Relaxed structures: Fm-3m TiC(100) on Pm-3m LiTl(100)

5 cells of TiC(100) on 4 of LiTl(100), with [031] along [010]; the film is strained by +0.3% and +0.3% in the plane and +0.1% along its normal. The learned potential PET-MAD placed the film on the substrate, for up to three pairs of terminations. DFT then relaxed up to 6 Å on each side of the interface, with the rest of the substrate held and the rest of the film rigid, and the same atoms of each slab alone.

The interface (30 C, 16 Li, 30 Ti and 16 Tl atoms), relaxed in r2SCAN+rVV10:
92
Lattice="6.8595 0 0 0 6.8595 0 0 0 38.4" pbc="T T F"
Tl 1.715 1.702 6.775
Tl 5.144 1.702 6.775
Tl 1.715 5.132 6.775
Tl 5.144 5.132 6.775
Li 0.002 3.425 8.646
Li 3.431 3.425 8.646
Li 0.002 6.855 8.646
Li 3.431 6.855 8.646
Tl 1.71 1.711 10.216
Tl 5.14 1.711 10.216
Tl 1.71 5.141 10.216
Tl 5.14 5.141 10.216
Li 0 0 11.925
Li 3.43 0 11.925
Li 0 3.43 11.925
Li 3.43 3.43 11.925
Tl 1.715 1.715 13.64
Tl 5.145 1.715 13.64
Tl 1.715 5.145 13.64
Tl 5.145 5.145 13.64
Li 0.028 3.459 15.232
Li 3.39 3.47 15.235
Li 0.023 6.837 15.182
Li 3.397 6.827 15.184
Tl 1.705 1.67 16.731
Tl 5.144 5.194 16.732
Tl 5.124 1.714 16.79
Tl 1.68 5.147 17.222
Li 0.139 0.639 18.641
Li 3.173 2.818 18.637
Li 6.157 3.637 18.642
Li 3.981 6.674 18.635
C 0.26 1.031 20.706
C 3.01 2.428 20.705
C 5.762 3.784 20.705
C 1.633 5.159 20.725
C 4.365 6.534 20.706
Ti 5.065 1.729 20.843
Ti 2.303 0.358 20.871
Ti 0.966 3.1 20.873
Ti 3.692 4.49 20.872
Ti 6.434 5.827 20.871
C 2.316 0.36 22.91
C 5.063 1.729 22.899
C 0.951 3.098 22.91
C 3.694 4.476 22.91
C 6.432 5.842 22.91
Ti 0.258 1.042 22.958
Ti 3.009 2.415 22.958
Ti 5.749 3.784 22.958
Ti 1.633 5.159 22.966
Ti 4.377 6.534 22.958
Ti 2.319 0.359 25.1
C 0.26 1.043 25.07
Ti 5.063 1.729 25.098
C 3.006 2.415 25.07
Ti 0.947 3.1 25.1
C 5.749 3.786 25.07
Ti 3.692 4.473 25.1
C 1.633 5.159 25.07
Ti 6.433 5.845 25.1
C 4.377 6.532 25.07
C 2.32 0.356 27.248
Ti 0.261 1.044 27.241
C 5.064 1.728 27.248
Ti 3.004 2.416 27.241
C 0.948 3.1 27.248
Ti 5.748 3.788 27.241
C 3.692 4.472 27.248
Ti 1.632 5.16 27.241
C 6.436 5.844 27.248
Ti 4.376 6.532 27.241
Ti 2.318 0.358 29.383
C 0.261 1.042 29.398
Ti 5.062 1.73 29.383
C 3.005 2.414 29.398
Ti 0.946 3.102 29.383
C 5.748 3.786 29.398
Ti 3.69 4.473 29.383
C 1.633 5.158 29.398
Ti 6.434 5.845 29.383
C 4.376 6.53 29.398
Ti 0.261 1.042 31.468
Ti 3.004 2.414 31.468
Ti 5.748 3.786 31.468
Ti 1.633 5.158 31.468
Ti 4.376 6.53 31.468
C 2.319 0.357 31.567
C 5.062 1.729 31.567
C 0.947 3.101 31.567
C 3.691 4.473 31.567
C 6.434 5.845 31.567

The strained slab of Fm-3m TiC(100) alone (30 C and 30 Ti atoms), relaxed in r2SCAN+rVV10:
60
Lattice="6.8595 0 0 0 6.8595 0 0 0 24" pbc="T T F"
C 0.256 1.042 6.597
C 3 2.413 6.597
C 5.743 3.785 6.597
C 1.628 5.157 6.597
C 4.372 6.529 6.597
Ti 2.314 0.356 6.684
Ti 5.058 1.728 6.684
Ti 0.942 3.1 6.684
Ti 3.686 4.471 6.684
Ti 6.429 5.843 6.684
C 2.314 0.356 8.758
Ti 0.256 1.042 8.776
C 5.058 1.728 8.758
Ti 3 2.414 8.776
C 0.942 3.099 8.758
Ti 5.743 3.786 8.776
C 3.686 4.471 8.758
Ti 1.628 5.157 8.776
C 6.429 5.843 8.758
Ti 4.372 6.529 8.776
Ti 2.314 0.356 10.925
C 0.256 1.042 10.913
Ti 5.058 1.728 10.925
C 3 2.413 10.913
Ti 0.942 3.1 10.925
C 5.744 3.785 10.913
Ti 3.686 4.471 10.925
C 1.628 5.157 10.913
Ti 6.43 5.843 10.925
C 4.372 6.529 10.913
C 2.315 0.354 13.084
Ti 0.256 1.042 13.077
C 5.059 1.726 13.084
Ti 2.999 2.414 13.077
C 0.943 3.098 13.084
Ti 5.743 3.786 13.077
C 3.687 4.47 13.084
Ti 1.627 5.158 13.077
C 6.431 5.842 13.084
Ti 4.371 6.53 13.077
Ti 2.313 0.356 15.219
C 0.256 1.04 15.235
Ti 5.057 1.728 15.219
C 2.999 2.412 15.235
Ti 0.941 3.1 15.219
C 5.743 3.784 15.235
Ti 3.685 4.472 15.219
C 1.628 5.156 15.235
Ti 6.429 5.844 15.219
C 4.371 6.528 15.235
Ti 0.256 1.04 17.305
Ti 2.999 2.412 17.305
Ti 5.743 3.784 17.305
Ti 1.627 5.156 17.305
Ti 4.371 6.528 17.305
C 2.314 0.355 17.404
C 5.057 1.727 17.404
C 0.942 3.099 17.404
C 3.686 4.471 17.404
C 6.429 5.843 17.404

The interface (30 C, 16 Li, 30 Ti and 16 Tl atoms), relaxed in r2SCAN+rVV10:
92
Lattice="6.8595 0 0 0 6.8595 0 0 0 38.4" pbc="T T F"
Li 3.42 3.428 6.603
Li 6.85 3.428 6.603
Li 3.42 6.858 6.603
Li 6.85 6.858 6.603
Tl 1.707 1.714 8.07
Tl 5.137 1.714 8.07
Tl 1.707 5.144 8.07
Tl 5.137 5.144 8.07
Li 3.428 0.002 9.783
Li 6.858 0.002 9.783
Li 3.428 3.432 9.783
Li 6.858 3.432 9.783
Tl 1.715 1.715 11.443
Tl 5.145 1.715 11.443
Tl 1.715 5.145 11.443
Tl 5.145 5.145 11.443
Li 0 0 13.158
Li 3.43 0 13.158
Li 0 3.43 13.158
Li 3.43 3.43 13.158
Tl 1.691 1.734 14.746
Tl 5.159 1.734 14.747
Tl 1.691 5.123 14.745
Tl 5.161 5.126 14.746
Li 3.427 3.434 16.267
Li 6.849 6.855 16.268
Li 3.41 0 16.513
Li 6.854 3.418 16.769
Tl 1.315 0.941 18.504
Tl 4.344 2.074 18.503
Tl 2.44 4.77 18.499
Tl 5.476 5.898 18.497
C 1.331 0.688 20.92
C 4.085 2.052 20.919
C 6.819 3.422 20.938
C 2.695 4.793 20.919
C 5.449 6.157 20.918
Ti 3.39 6.852 21.034
Ti 6.143 1.377 21.051
Ti 2.005 2.746 21.051
Ti 4.774 4.099 21.05
Ti 0.637 5.467 21.05
C 6.133 1.362 23.097
C 2.02 2.736 23.097
C 4.759 4.109 23.097
C 0.646 5.483 23.097
C 3.39 6.852 23.085
Ti 1.332 0.678 23.152
Ti 4.075 2.05 23.152
Ti 6.819 3.423 23.16
Ti 2.705 4.795 23.152
Ti 5.447 6.167 23.152
C 1.333 0.679 25.263
Ti 6.132 1.363 25.292
C 4.076 2.049 25.263
Ti 2.019 2.736 25.292
C 6.819 3.423 25.263
Ti 4.76 4.109 25.292
C 2.703 4.796 25.263
Ti 0.647 5.482 25.292
C 5.446 6.166 25.263
Ti 3.389 6.852 25.291
Ti 1.331 0.68 27.432
C 6.134 1.364 27.439
Ti 4.075 2.052 27.432
C 2.019 2.736 27.439
Ti 6.818 3.424 27.432
C 4.762 4.107 27.439
Ti 2.703 4.795 27.432
C 0.647 5.479 27.439
Ti 5.447 6.167 27.432
C 3.39 6.851 27.439
C 1.331 0.678 29.589
Ti 6.132 1.365 29.574
C 4.075 2.05 29.589
Ti 2.017 2.737 29.574
C 6.819 3.421 29.589
Ti 4.76 4.109 29.574
C 2.703 4.793 29.589
Ti 0.645 5.481 29.574
C 5.447 6.165 29.589
Ti 3.389 6.853 29.574
Ti 1.331 0.678 31.659
Ti 4.075 2.05 31.659
Ti 6.819 3.422 31.659
Ti 2.703 4.794 31.659
Ti 5.447 6.165 31.659
C 6.133 1.365 31.758
C 2.017 2.736 31.758
C 4.761 4.108 31.758
C 0.645 5.48 31.758
C 3.389 6.852 31.758
